Relaxed structures from a DFT study of SiPh(OMe)3 adsorbed on 4H-SiC(0001), with one OH on each top Si atom

They can include metastable forms and reference structures, such as a clean host or a free molecule. Learned potentials proposed many of the starting structures, and made any amorphous part.

A slab (C97H58O25Si89), relaxed in r2SCAN+rVV10 with the first 66 atoms held:
269
Lattice="14.0911 0 0 -4.026 12.7843 0 0 0 35" pbc="T T F"
H 0 0 5
H 3.02 0.581 5
H 6.039 1.162 5
H 9.059 1.743 5
H 12.078 2.324 5
H 1.007 2.905 5
H 4.026 3.486 5
H 7.046 4.067 5
H 10.065 4.649 5
H -1.006 5.23 5
H 2.013 5.811 5
H 5.033 6.392 5
H 8.052 6.973 5
H 11.072 7.554 5
H 0 8.135 5
H 3.02 8.716 5
H 6.039 9.297 5
H 9.059 9.879 5
H -2.013 10.46 5
H 1.007 11.041 5
H 4.026 11.622 5
H 7.046 12.203 5
C 0 0 6.098
C 3.019 0.581 6.098
C 6.039 1.162 6.098
C 9.059 1.743 6.098
C 12.078 2.324 6.098
C 1.006 2.906 6.098
C 4.026 3.487 6.098
C 7.045 4.068 6.098
C 10.065 4.649 6.098
C -1.006 5.23 6.098
C 2.013 5.811 6.098
C 5.032 6.392 6.098
C 8.052 6.973 6.098
C 11.072 7.554 6.098
C 0 8.136 6.098
C 3.019 8.717 6.098
C 6.039 9.298 6.098
C 9.059 9.879 6.098
C -2.013 10.46 6.098
C 1.006 11.041 6.098
C 4.026 11.622 6.098
C 7.045 12.203 6.098
Si 9.394 0 6.729
Si 12.414 0.581 6.729
Si 1.342 1.162 6.729
Si 4.362 1.743 6.729
Si 7.381 2.324 6.729
Si 10.4 2.906 6.729
Si -0.671 3.487 6.729
Si 2.349 4.068 6.729
Si 5.368 4.649 6.729
Si 8.387 5.23 6.729
Si 11.407 5.811 6.729
Si 0.336 6.392 6.729
Si 3.355 6.973 6.729
Si 6.375 7.554 6.729
Si 9.394 8.136 6.729
Si -1.677 8.717 6.729
Si 1.342 9.298 6.729
Si 4.362 9.879 6.729
Si 7.381 10.46 6.729
Si 10.4 11.041 6.729
Si -0.671 11.622 6.729
Si 2.349 12.203 6.729
C 9.395 -0.001 8.617
C 12.413 0.581 8.616
C 1.342 1.162 8.617
C 4.361 1.744 8.617
C 7.381 2.323 8.617
C 10.399 2.906 8.616
C -0.671 3.486 8.616
C 2.348 4.069 8.617
C 5.368 4.648 8.617
C 8.386 5.231 8.616
C 11.408 5.81 8.617
C 0.335 6.393 8.617
C 3.355 6.972 8.617
C 6.374 7.555 8.617
C 9.395 8.135 8.617
C -1.678 8.717 8.617
C 1.343 9.297 8.617
C 4.361 9.879 8.617
C 7.382 10.459 8.617
C 10.4 11.042 8.617
C -0.671 11.621 8.617
C 2.348 12.204 8.617
Si -0.001 0.001 9.245
Si 3.02 0.58 9.245
Si 6.037 1.163 9.245
Si 9.059 1.742 9.245
Si 12.077 2.325 9.244
Si 1.007 2.905 9.246
Si 4.024 3.488 9.245
Si 7.046 4.066 9.245
Si 10.063 4.65 9.244
Si -1.006 5.229 9.246
Si 2.011 5.812 9.247
Si 5.033 6.391 9.245
Si 8.051 6.974 9.245
Si 11.073 7.553 9.246
Si -0.001 8.136 9.247
Si 3.02 8.715 9.246
Si 6.038 9.298 9.245
Si 9.059 9.877 9.245
Si -2.014 10.461 9.246
Si 1.007 11.04 9.246
Si 4.025 11.623 9.245
Si 7.046 12.201 9.245
C 14.089 0.003 11.129
C 3.022 0.577 11.129
C 6.036 1.164 11.128
C 9.061 1.739 11.127
C 12.075 2.326 11.126
C 1.008 2.903 11.129
C 4.023 3.489 11.128
C 7.048 4.064 11.127
C 10.062 4.652 11.126
C -1.003 5.226 11.128
C 2.01 5.814 11.131
C 5.036 6.389 11.128
C 8.05 6.976 11.128
C 11.075 7.551 11.129
C -0.002 8.137 11.131
C 3.022 8.713 11.13
C 6.037 9.3 11.129
C 9.062 9.875 11.129
C -2.015 10.462 11.129
C 1.009 11.038 11.129
C 4.024 11.625 11.128
C 7.049 12.199 11.128
Si 7.712 0.585 11.763
Si 10.74 1.156 11.761
Si -0.34 1.748 11.764
Si 2.686 2.319 11.763
Si 5.699 2.909 11.762
Si 8.727 3.481 11.761
Si 11.738 4.071 11.76
Si 0.674 4.644 11.769
Si 3.687 5.234 11.765
Si 6.714 5.806 11.763
Si 9.726 6.396 11.763
Si -1.338 6.966 11.766
Si 1.675 7.557 11.769
Si 4.701 8.13 11.764
Si 7.713 8.72 11.763
Si 10.741 9.292 11.764
Si -0.339 9.882 11.765
Si 2.688 10.455 11.764
Si 5.699 11.045 11.764
Si 8.727 11.617 11.763
Si -2.352 12.207 11.764
Si 0.674 12.779 11.765
C 11.726 4.074 13.646
C 7.701 0.589 13.655
C 10.741 1.144 13.652
C -0.351 1.751 13.656
C 2.686 2.309 13.652
C 5.689 2.914 13.652
C 8.729 3.47 13.653
C 0.677 4.634 13.662
C 3.678 5.238 13.654
C 6.717 5.795 13.655
C 9.716 6.4 13.655
C -1.335 6.955 13.658
C 1.665 7.562 13.663
C 4.705 8.119 13.655
C 7.703 8.724 13.655
C 10.743 9.281 13.656
C -0.35 9.886 13.657
C 2.69 10.445 13.654
C 5.689 11.049 13.656
C 8.729 11.605 13.656
C -2.364 12.21 13.656
C 0.676 12.769 13.658
Si 14.069 0.007 14.263
Si 3.02 0.562 14.264
Si 6.017 1.17 14.265
Si 9.062 1.72 14.261
Si 12.054 2.331 14.259
Si 1.008 2.885 14.27
Si 4.003 3.492 14.258
Si 7.048 4.045 14.26
Si 10.045 4.653 14.259
Si -1.005 5.204 14.271
Si 1.997 5.816 14.278
Si 5.036 6.369 14.266
Si 8.032 6.978 14.263
Si 11.076 7.531 14.264
Si -0.021 8.138 14.264
Si 3.026 8.697 14.268
Si 6.019 9.303 14.263
Si 9.063 9.856 14.263
Si -2.034 10.466 14.264
Si 1.01 11.019 14.265
Si 4.004 11.629 14.263
Si 7.049 12.181 14.262
O 13.943 0.006 15.914
O 2.977 0.435 15.913
O 5.901 1.168 15.915
O 9.044 1.6 15.913
O 11.923 2.339 15.91
O 0.965 2.754 15.919
O 3.869 3.442 15.897
O 7.031 3.925 15.911
O 9.913 4.65 15.911
O -1.112 5.055 15.905
O 1.881 5.761 15.913
O 5.019 6.257 15.914
O 7.909 6.974 15.914
O 11.047 7.416 15.916
O -0.157 8.135 15.914
O 3.015 8.599 15.916
O 5.9 9.297 15.914
O 9.038 9.735 15.914
O -2.157 10.464 15.915
O 0.991 10.892 15.916
O 3.88 11.63 15.914
O 7.027 12.062 15.913
H 0.218 0.816 16.306
H 3.78 0.77 16.342
H 9.9 1.831 16.307
H 6.222 1.994 16.311
H 1.784 3.048 16.349
H 12.241 3.18 16.279
H 7.888 4.157 16.303
H 10.279 5.457 16.307
H 5.872 6.495 16.311
H -2.191 7.648 16.316
H 8.265 7.783 16.315
H 3.88 8.793 16.31
H 0.202 8.942 16.313
H 9.889 9.97 16.317
H 6.254 10.106 16.317
H 1.843 11.142 16.31
H -1.803 11.276 16.312
H 7.879 12.296 16.314
H 4.234 12.442 16.31
H 4.234 4.204 16.372
H 2.234 6.506 16.425
H -0.35 5.272 16.472
H 1.78 8.879 18.136
H -0.722 3.203 18.366
O 0.115 5.093 18.36
H 12.236 4.561 18.508
O 2.05 6.902 18.564
H 0.29 8.025 18.598
H 6.257 4.051 18.796
C -0.881 4.185 18.821
C 1.358 8.129 18.805
H 5.732 1.631 18.863
C 3.609 1.941 18.949
C 4.932 2.362 18.891
C 5.227 3.721 18.859
C 4.199 4.657 18.89
H 4.435 5.715 18.851
H 3.374 0.883 18.965
H 1.556 2.532 19.032
C 2.584 2.879 18.984
C 2.859 4.253 18.955
Si 1.492 5.483 19.142
H 1.492 8.445 19.842
H -0.86 4.096 19.908
O 1.045 5.608 20.713
H 2.556 6.715 21.627
H 2.692 4.952 21.804
C 1.988 5.788 21.759
H 1.442 5.844 22.7

The free adsorbate (C9H14O3Si), relaxed in r2SCAN+rVV10:
27
C9H14O3Si
Si 0.478 0.56 -0.136
C -2.209 -0.275 -0.308
C -3.238 -1.199 -0.426
C -2.945 -2.547 -0.602
C -1.621 -2.966 -0.662
C -0.593 -2.039 -0.546
C -0.869 -0.678 -0.367
H -2.447 0.775 -0.18
H -4.27 -0.87 -0.385
H -3.747 -3.269 -0.696
H -1.391 -4.015 -0.804
H 0.438 -2.369 -0.606
C 1.014 0.056 2.434
O 0.692 1.004 1.429
H 0.217 -0.686 2.547
H 1.948 -0.468 2.203
H 1.134 0.589 3.377
C 3.089 0.512 -0.712
O 1.837 -0.157 -0.695
H 3.871 -0.229 -0.882
H 3.287 1.021 0.237
H 3.123 1.247 -1.521
C 0.458 3.253 -0.517
O 0.098 1.937 -0.91
H -0.186 3.951 -1.051
H 0.33 3.393 0.559
H 1.499 3.467 -0.779
